Relaxed structures from a DFT study of one Xe atom on free-standing graphene with a six-atom hole (one ring) whose 6 rim atoms each carry one H

They can include metastable forms, forms that only their symmetry keeps from distorting, and reference structures, such as a clean host or a free molecule. Many lattices were held, and may come from another functional. Learned potentials proposed many of the starting structures, and made any amorphous part.

A sheet (66 C, 6 H and 1 Xe atoms), relaxed in r2SCAN+rVV10:
73
Lattice="14.7365 0 0 -7.3683 12.7622 0 0 0 14" pbc="T T F"
H 7.368 10.914 5.542
C 3.688 0.69 5.642
C 11.049 0.689 5.636
H 1.571 0.875 5.643
H 13.166 0.875 5.633
C 2.505 1.413 5.649
C 12.232 1.413 5.641
C 4.909 7.053 5.645
C 7.368 7.055 5.635
C 9.828 7.053 5.644
C -3.682 7.761 5.646
C 3.682 7.761 5.647
C 6.141 7.759 5.627
C 8.595 7.759 5.627
C -3.678 9.182 5.634
C 3.678 9.181 5.633
C 6.15 9.174 5.599
C 8.587 9.174 5.599
C 7.368 9.837 5.575
C -4.899 9.897 5.607
C -2.455 9.892 5.645
C 2.454 9.892 5.644
C 4.899 9.897 5.604
C -4.864 11.283 5.6
C -2.451 11.307 5.644
C 2.451 11.307 5.641
C 4.863 11.283 5.594
H -5.796 11.823 5.576
H 5.795 11.822 5.565
C -3.681 12.007 5.628
C 3.68 12.007 5.622
C 6.146 0.675 5.655
C 8.591 0.675 5.653
C 4.918 1.389 5.654
C 7.368 1.383 5.657
C 9.819 1.389 5.65
H 0 1.782 5.671
C 2.47 2.799 5.663
C 4.914 2.804 5.661
C 7.368 2.807 5.66
C 9.823 2.804 5.658
C 12.267 2.799 5.658
C 0 2.859 5.67
C -1.218 3.522 5.668
C 1.218 3.522 5.67
C 3.691 3.515 5.665
C 6.145 3.515 5.661
C 8.591 3.515 5.66
C 11.046 3.514 5.662
C -1.227 4.937 5.67
C 1.227 4.937 5.672
C 3.686 4.935 5.665
C 6.144 4.928 5.658
C 8.593 4.928 5.657
C 11.05 4.935 5.663
C -2.46 5.643 5.665
C 0 5.641 5.672
C 2.459 5.644 5.667
C 4.91 5.64 5.657
C 7.368 5.633 5.652
C 9.826 5.64 5.656
C -2.458 7.056 5.66
C 0 7.063 5.668
C 2.458 7.056 5.661
C -1.225 7.768 5.662
C 1.225 7.768 5.663
C -1.223 9.181 5.657
C 1.223 9.181 5.657
C 0 9.889 5.657
C 0 11.313 5.656
C -1.223 12.021 5.653
C 1.223 12.021 5.652
Xe 7.352 12.631 8.458

A sheet (66 C, 6 H and 1 Xe atoms), relaxed in r2SCAN+rVV10:
73
Lattice="14.7365 0 0 -7.3683 12.7622 0 0 0 14" pbc="T T F"
Xe 14.687 0.036 5.554
C 6.143 0.71 8.34
C 4.915 1.424 8.343
C 7.365 1.418 8.344
C 4.911 2.839 8.342
C 7.365 2.842 8.342
C 3.687 3.55 8.349
C 6.142 3.55 8.339
C 8.588 3.55 8.346
C 3.683 4.97 8.345
C 6.14 4.963 8.339
C 8.59 4.963 8.342
C 2.456 5.678 8.346
C 4.907 5.675 8.341
C 7.365 5.668 8.339
C 9.823 5.675 8.344
C -2.461 7.091 8.343
C -0.003 7.098 8.344
C 2.455 7.091 8.343
C 4.906 7.088 8.344
C 7.365 7.09 8.342
C 9.825 7.088 8.34
C -3.685 7.796 8.339
C -1.228 7.803 8.341
C 1.222 7.803 8.342
C 3.679 7.796 8.346
C 6.138 7.794 8.348
C 8.592 7.794 8.342
C -3.681 9.216 8.339
C -1.226 9.216 8.337
C 1.22 9.216 8.344
C 8.583 9.209 8.349
C -4.902 9.932 8.345
C -2.458 9.927 8.337
C -0.003 9.924 8.34
C -4.867 11.318 8.35
C -2.454 11.342 8.339
C -0.003 11.348 8.342
C -3.684 12.042 8.346
C -1.226 12.056 8.339
C 3.685 0.724 8.351
C 8.588 0.71 8.354
C 11.046 0.724 8.395
H 1.569 0.909 8.377
H 13.161 0.909 8.446
C 2.502 1.448 8.366
C 9.816 1.424 8.368
C 12.229 1.448 8.417
H -0.003 1.817 8.425
C 2.466 2.834 8.364
C 9.82 2.839 8.361
C 12.264 2.835 8.396
C -0.003 2.895 8.401
C 11.043 3.55 8.369
C -1.221 3.557 8.391
C 1.215 3.557 8.375
C -1.23 4.972 8.365
C 1.224 4.972 8.357
C 11.047 4.97 8.354
C -2.463 5.678 8.354
C -0.003 5.676 8.355
C 3.674 9.216 8.356
C 6.147 9.209 8.362
C 2.451 9.927 8.354
C 4.896 9.932 8.372
C 7.365 9.872 8.363
H 7.365 10.949 8.373
C 2.447 11.342 8.364
C 4.86 11.318 8.397
H -5.8 11.857 8.355
H 5.793 11.856 8.42
C 3.677 12.042 8.389
C 1.219 12.056 8.353
